Relaxed crystal structures

Ba2LuWO6 (Fm-3m), relaxed in r2SCAN:
{"group": "Fm-3m", "cell": {"a": 8.343}, "sites": [["Ba", "8c", 0.25, 0.25, 0.25], ["Lu", "4a", 0, 0, 0], ["W", "4b", 0.5, 0.5, 0.5], ["O", "24e", 0.2637, 0, 0]]}
